Relaxed surfaces of BaGe2O5 (Cmce)

Miller indices refer to the conventional cell with roughly a = 5.6 Å, b = 9.9 Å, c = 14.3 Å. A slab's termination, or an adsorbate's site, needn't be the most stable one. Unless it was free, the lattice is the bulk crystal's, which may come from another functional.

A (010) slab (12 Ba, 24 Ge and 60 O atoms), relaxed in r2SCAN+rVV10:
96
Lattice="5.5323 0 0 0 14.2305 0 0 0 30.4878" pbc="T T F"
O 1.383 10.673 7.909
O 4.149 10.673 7.909
O 0 1.38 8.716
O 2.766 5.735 8.716
Ba 2.766 1.012 8.762
Ba 0 6.103 8.762
Ge 0 9.887 8.816
Ge 2.766 11.459 8.816
O 1.245 8.458 9.427
O 4.288 8.458 9.427
O 1.521 12.888 9.427
O 4.011 12.888 9.427
Ge 2.766 8.935 10.224
Ge 0 12.41 10.224
Ge 0 1.975 10.32
O 2.766 3.387 10.295
O 0 3.728 10.295
Ge 2.766 5.14 10.32
O 0 10.675 10.381
O 2.766 10.671 10.381
O 1.439 1.322 11.21
O 4.093 1.322 11.21
O 1.327 5.794 11.21
O 4.205 5.794 11.21
Ge 2.766 2.579 11.962
Ge 0 4.536 11.962
Ba 0 8.272 11.979
O 2.766 8.452 11.951
O 0 12.894 11.951
Ba 2.766 13.074 11.979
O 1.383 3.558 12.702
O 4.149 3.558 12.702
O 1.383 10.673 12.823
O 4.149 10.673 12.823
Ba 0 1.162 13.615
O 2.766 1.421 13.588
O 0 5.694 13.588
Ba 2.766 5.954 13.615
Ge 2.766 9.696 13.559
Ge 0 11.65 13.559
O 1.42 8.437 14.355
O 4.112 8.437 14.355
O 1.346 12.908 14.355
O 4.187 12.908 14.355
Ge 0 9.111 15.221
O 2.766 10.506 15.203
O 0 10.84 15.203
Ge 2.766 12.234 15.221
Ge 2.766 1.996 15.267
O 0 3.391 15.285
O 2.766 3.724 15.285
Ge 0 5.119 15.267
O 1.346 1.322 16.133
O 4.187 1.322 16.133
O 1.42 5.793 16.133
O 4.112 5.793 16.133
Ge 0 2.581 16.928
Ge 2.766 4.535 16.928
Ba 2.766 8.277 16.873
O 0 8.536 16.9
O 2.766 12.81 16.9
Ba 0 13.069 16.873
O 1.383 3.558 17.665
O 4.149 3.558 17.665
O 1.383 10.673 17.786
O 4.149 10.673 17.786
Ba 2.766 1.156 18.508
O 0 1.337 18.536
O 2.766 5.778 18.536
Ba 0 5.959 18.508
Ge 0 9.694 18.525
Ge 2.766 11.651 18.525
O 1.327 8.437 19.278
O 4.205 8.437 19.278
O 1.439 12.909 19.278
O 4.093 12.909 19.278
O 0 3.555 20.107
O 2.766 3.56 20.107
Ge 2.766 9.09 20.167
O 0 10.502 20.193
O 2.766 10.843 20.193
Ge 0 12.255 20.167
Ge 0 1.82 20.264
Ge 2.766 5.295 20.264
O 1.521 1.342 21.061
O 4.011 1.342 21.061
O 1.245 5.773 21.061
O 4.288 5.773 21.061
Ge 2.766 2.772 21.672
Ge 0 4.344 21.672
Ba 0 8.128 21.726
Ba 2.766 13.218 21.726
O 2.766 8.496 21.772
O 0 12.85 21.772
O 1.383 3.558 22.579
O 4.149 3.558 22.579

A (010) slab (20 Ba, 40 Ge and 100 O atoms), relaxed in r2SCAN+rVV10 with the first 64 atoms held:
160
Lattice="5.5323 0 0 0 14.2305 0 0 0 40.3301" pbc="T T F"
Ge 2.766 1.994 15.276
O 0 3.393 15.286
O 2.766 3.722 15.286
Ge 0 5.121 15.276
O 1.347 1.318 16.128
O 4.186 1.318 16.128
O 1.419 5.797 16.128
O 4.113 5.797 16.128
Ge 0 2.586 16.931
Ge 2.766 4.529 16.931
Ba 2.766 8.257 16.854
O 0 8.533 16.904
O 2.766 12.813 16.904
Ba 0 13.089 16.854
O 1.383 3.558 17.667
O 4.149 3.558 17.667
O 1.383 10.673 17.742
O 4.149 10.673 17.742
O 0 1.417 18.505
O 2.766 5.698 18.505
Ge 0 9.702 18.478
Ge 2.766 11.644 18.478
Ba 2.766 1.142 18.555
Ba 0 5.973 18.555
O 1.347 8.434 19.281
O 4.186 8.434 19.281
O 1.419 12.912 19.281
O 4.113 12.912 19.281
Ge 2.766 9.109 20.133
O 0 10.508 20.123
O 2.766 10.837 20.123
Ge 0 12.237 20.133
Ge 0 1.994 20.197
O 2.766 3.393 20.207
O 0 3.722 20.207
Ge 2.766 5.121 20.197
O 1.419 1.318 21.049
O 4.113 1.318 21.049
O 1.347 5.797 21.049
O 4.186 5.797 21.049
Ba 0 8.257 21.775
O 2.766 8.533 21.825
O 0 12.813 21.825
Ba 2.766 13.089 21.775
Ge 2.766 2.586 21.852
Ge 0 4.529 21.852
O 1.383 3.558 22.588
O 4.149 3.558 22.588
O 1.383 10.673 22.663
O 4.149 10.673 22.663
O 2.766 1.417 23.427
O 0 5.698 23.427
Ge 2.766 9.702 23.399
Ge 0 11.644 23.399
Ba 0 1.142 23.477
Ba 2.766 5.973 23.477
O 1.419 8.434 24.202
O 4.113 8.434 24.202
O 1.347 12.912 24.202
O 4.186 12.912 24.202
O 2.766 10.508 25.044
O 0 10.837 25.044
Ge 0 9.109 25.054
Ge 2.766 12.237 25.054
O 1.383 10.673 7.915
O 4.149 10.673 7.915
O 0 1.385 8.718
O 2.766 5.731 8.718
Ba 2.766 1.018 8.767
Ba 0 6.097 8.767
Ge 0 9.886 8.821
Ge 2.766 11.46 8.821
O 1.246 8.458 9.432
O 4.287 8.458 9.432
O 1.521 12.888 9.432
O 4.012 12.888 9.432
Ge 2.766 8.938 10.228
Ge 0 12.407 10.228
Ge 0 1.977 10.324
O 2.766 3.385 10.299
O 0 3.73 10.299
Ge 2.766 5.139 10.324
O 0 10.673 10.387
O 2.766 10.673 10.387
O 1.438 1.321 11.212
O 4.095 1.321 11.212
O 1.329 5.794 11.212
O 4.204 5.794 11.212
Ge 2.766 2.578 11.97
Ge 0 4.537 11.97
Ba 0 8.258 11.983
O 2.766 8.455 11.957
O 0 12.891 11.957
Ba 2.766 13.088 11.983
O 1.383 3.558 12.705
O 4.149 3.558 12.705
O 1.383 10.673 12.823
O 4.149 10.673 12.823
Ba 0 1.176 13.622
O 2.766 1.424 13.589
O 0 5.691 13.589
Ba 2.766 5.939 13.622
Ge 2.766 9.696 13.553
Ge 0 11.649 13.553
O 1.42 8.438 14.359
O 4.112 8.438 14.359
O 1.346 12.908 14.359
O 4.186 12.908 14.359
Ge 0 9.115 15.217
O 2.766 10.504 15.201
O 0 10.841 15.201
Ge 2.766 12.231 15.217
Ge 2.766 2 25.114
O 0 3.389 25.129
O 2.766 3.726 25.129
Ge 0 5.116 25.114
O 1.346 1.323 25.971
O 4.186 1.323 25.971
O 1.42 5.793 25.971
O 4.112 5.793 25.971
Ba 2.766 8.291 26.708
O 0 8.539 26.741
O 2.766 12.807 26.741
Ba 0 13.055 26.708
Ge 0 2.581 26.777
Ge 2.766 4.534 26.777
O 1.383 3.558 27.507
O 4.149 3.558 27.507
O 1.383 10.673 27.625
O 4.149 10.673 27.625
Ba 2.766 1.142 28.347
Ba 0 5.973 28.347
O 0 1.34 28.373
O 2.766 5.776 28.373
Ge 0 9.693 28.36
Ge 2.766 11.653 28.36
O 1.329 8.436 29.118
O 4.204 8.436 29.118
O 1.438 12.91 29.118
O 4.095 12.91 29.118
O 0 3.558 29.943
O 2.766 3.558 29.943
Ge 2.766 9.092 30.007
O 0 10.5 30.031
O 2.766 10.845 30.031
Ge 0 12.254 30.007
Ge 0 1.823 30.102
Ge 2.766 5.292 30.102
O 1.521 1.343 30.898
O 4.012 1.343 30.898
O 1.246 5.772 30.898
O 4.287 5.772 30.898
Ge 2.766 2.771 31.509
Ge 0 4.344 31.509
Ba 0 8.134 31.563
O 2.766 8.5 31.612
O 0 12.846 31.612
Ba 2.766 13.212 31.563
O 1.383 3.558 32.415
O 4.149 3.558 32.415
